Relaxed surfaces of Sc5O7 (C2/m)

Miller indices refer to the conventional cell with roughly a = 10.2 Å, b = 3.0 Å, c = 9.1 Å, beta = 105.4°. A slab's termination, or an adsorbate's site, needn't be the most stable one. Unless it was free, the lattice is the bulk crystal's, which may come from another functional.

A (001) slab with Sc3O4 beyond the crystal's formula (11 O and 8 Sc atoms), relaxed in r2SCAN:
19
Lattice="2.9997 0 0 -1.4998 5.054 0 0 0 27.2276" pbc="T T F"
O 0 1.189 7.458
Sc 1.5 2.411 7.912
O 0 3.753 8.584
Sc 0 0.07 9.213
O 1.5 1.547 9.784
Sc 0 2.605 11.061
O 1.5 4.123 11.072
O 1.5 1.599 12.404
Sc 0 0.099 12.868
O 0 3.858 13.614
Sc 1.5 2.564 14.359
O 0 1.063 14.824
Sc 1.5 0.057 16.167
O 1.5 3.593 16.156
O 0 1.116 17.443
Sc 1.5 2.593 18.014
O 0 3.963 18.644
Sc 0 0.252 19.315
O 1.5 1.473 19.769

A (001) slab with ScO beyond the crystal's formula (22 O and 16 Sc atoms), relaxed in r2SCAN:
38
Lattice="2.9997 0 0 0 10.1079 0 0 0 28.9261" pbc="T T F"
O 1.5 6.381 7.598
Sc 0 5.166 7.947
O 1.5 3.895 8.933
O 0 8.903 9.05
Sc 1.5 7.661 9.226
Sc 0 2.469 9.529
O 0 6.125 9.935
O 1.5 1.186 10.127
Sc 0 9.937 10.812
Sc 1.5 4.959 10.899
O 0 3.484 11.353
O 1.5 8.475 11.391
O 0 0.942 12.615
O 1.5 6.014 12.606
Sc 0 7.538 12.834
Sc 1.5 2.413 12.85
O 0 3.598 14.004
O 1.5 8.641 14.025
Sc 0 0 14.463
Sc 1.5 5.054 14.463
O 1.5 1.467 14.902
O 0 6.51 14.922
Sc 0 2.57 16.092
Sc 1.5 7.695 16.076
O 1.5 4.094 16.32
O 0 9.166 16.311
O 1.5 1.633 17.535
O 0 6.624 17.573
Sc 1.5 5.149 18.027
Sc 0 0.171 18.114
O 1.5 8.921 18.799
O 0 3.983 18.991
Sc 0 7.639 19.397
Sc 1.5 2.447 19.7
O 0 1.204 19.876
O 1.5 6.213 19.993
Sc 0 4.942 20.979
O 1.5 3.727 21.328

A (001) slab with Sc2O3 beyond the crystal's formula (10 O and 7 Sc atoms), relaxed in r2SCAN:
17
Lattice="2.9997 0 0 -1.4998 5.054 0 0 0 26.007" pbc="T T F"
O 1.5 3.792 7.613
Sc 0 2.597 8.079
O 1.5 1.194 8.634
Sc 1.5 4.945 9.348
O 0 3.494 9.945
O 0 0.953 11.152
Sc 1.5 2.436 11.392
O 0 3.589 12.564
Sc 0 0 13.003
O 1.5 1.465 13.443
Sc 0 2.618 14.615
O 1.5 4.101 14.855
O 1.5 1.56 16.062
Sc 0 0.109 16.659
O 0 3.86 17.373
Sc 1.5 2.457 17.928
O 0 1.262 18.394

A (001) slab with Sc4O5 beyond the crystal's formula (12 O and 9 Sc atoms), relaxed in r2SCAN:
21
Lattice="2.9997 0 0 -1.4998 5.054 0 0 0 28.9261" pbc="T T F"
O 0 1.417 7.577
Sc 1.5 0.214 8.05
O 1.5 3.936 8.827
Sc 0 2.497 9.375
O 1.5 1.068 9.988
Sc 1.5 4.887 10.901
O 0 3.425 11.357
O 0 0.958 12.598
Sc 1.5 2.452 12.876
O 0 3.59 14.019
Sc 0 0 14.463
O 1.5 1.464 14.907
Sc 0 2.602 16.05
O 1.5 4.096 16.328
O 1.5 1.629 17.569
Sc 0 0.167 18.026
O 0 3.986 18.938
Sc 1.5 2.557 19.551
O 0 1.118 20.099
Sc 0 4.84 20.876
O 1.5 3.637 21.349

A (001) slab with Sc11O3 beyond the crystal's formula (24 O and 26 Sc atoms), relaxed in r2SCAN:
50
Lattice="2.9997 0 0 0 10.1079 0 0 0 35.4655" pbc="T T F"
Sc 2.88 2.253 7.908
Sc 2.88 8.205 8.448
Sc 1.38 5.028 8.992
Sc 1.38 0.378 9.849
O 2.88 9.121 10.72
O 1.38 4.378 10.884
Sc 2.88 2.877 11.001
Sc 1.38 7.656 11.139
O 1.38 1.516 12.004
O 2.88 6.559 12.274
Sc 2.88 0.079 12.607
Sc 1.38 5.126 12.78
O 1.38 8.801 13.232
O 2.88 3.711 13.269
Sc 1.38 2.479 14.11
Sc 2.88 7.596 14.156
O 2.88 1.019 14.598
O 1.38 6.118 14.691
O 1.38 3.591 15.854
O 2.88 8.679 15.881
Sc 1.38 0.062 16.127
Sc 2.88 5.106 16.143
O 2.88 1.203 17.28
O 1.38 6.245 17.306
Sc 1.38 2.663 17.733
Sc 2.88 7.717 17.733
O 2.88 4.122 18.185
O 1.38 9.188 18.16
Sc 2.88 0.219 19.323
Sc 1.38 5.263 19.339
O 1.38 1.734 19.612
O 2.88 6.754 19.584
O 1.38 9.315 20.774
O 2.88 4.306 20.867
Sc 2.88 7.837 21.31
Sc 1.38 2.846 21.355
O 2.88 1.614 22.197
O 1.38 6.632 22.233
Sc 1.38 0.199 22.686
Sc 2.88 5.246 22.858
O 2.88 8.874 23.191
O 1.38 3.809 23.461
Sc 1.38 7.777 24.326
Sc 2.88 2.448 24.464
O 1.38 0.947 24.581
O 2.88 6.312 24.745
Sc 1.38 4.947 25.616
Sc 1.38 0.298 26.473
Sc 2.88 7.228 27.017
Sc 2.88 3.072 27.557
